Relaxed structures from a DFT study of a 3-layer stack of WS2 in AbA BaB AbA stacking; sites lettered from the bottom, anions in capitals

They can include metastable forms, forms that only their symmetry keeps from distorting, and reference structures, such as a clean host or a free molecule. Many lattices were held, and may come from another functional.

A free-standing sheet (6 S and 3 W atoms), relaxed in r2SCAN+rVV10:
9
Lattice="2.7482 -1.5867 0 2.7482 1.5867 0 0 0 30" pbc="T T F"
S 0 0 7.173
W 1.832 0 8.737
S 0 0 10.303
S 1.832 0 13.435
W 0 0 15
S 1.832 0 16.565
S 0 0 19.697
W 1.832 0 21.263
S 0 0 22.827

A free-standing sheet (6 S and 3 W atoms), relaxed in rev-vdW-DF2:
9
Lattice="2.7455 -1.5851 0 2.7455 1.5851 0 0 0 30" pbc="T T F"
S 0 0 7.205
W 1.83 0 8.784
S 0 0 10.364
S 1.83 0 13.42
W 0 0 15
S 1.83 0 16.58
S 0 0 19.636
W 1.83 0 21.216
S 0 0 22.795

A free-standing sheet (6 S and 3 W atoms), relaxed in optB86b-vdW:
9
Lattice="2.7439 -1.5842 0 2.7439 1.5842 0 0 0 30" pbc="T T F"
S 0 0 7.184
W 1.829 0 8.763
S 0 0 10.344
S 1.829 0 13.42
W 0 0 15
S 1.829 0 16.58
S 0 0 19.656
W 1.829 0 21.237
S 0 0 22.816

A free-standing sheet (6 S and 3 W atoms), relaxed in LDA:
9
Lattice="2.7114 -1.5654 0 2.7114 1.5654 0 0 0 30" pbc="T T F"
S 0 0 7.351
W 1.808 0 8.916
S 0 0 10.483
S 1.808 0 13.433
W 0 0 15
S 1.808 0 16.567
S 0 0 19.517
W 1.808 0 21.084
S 0 0 22.649
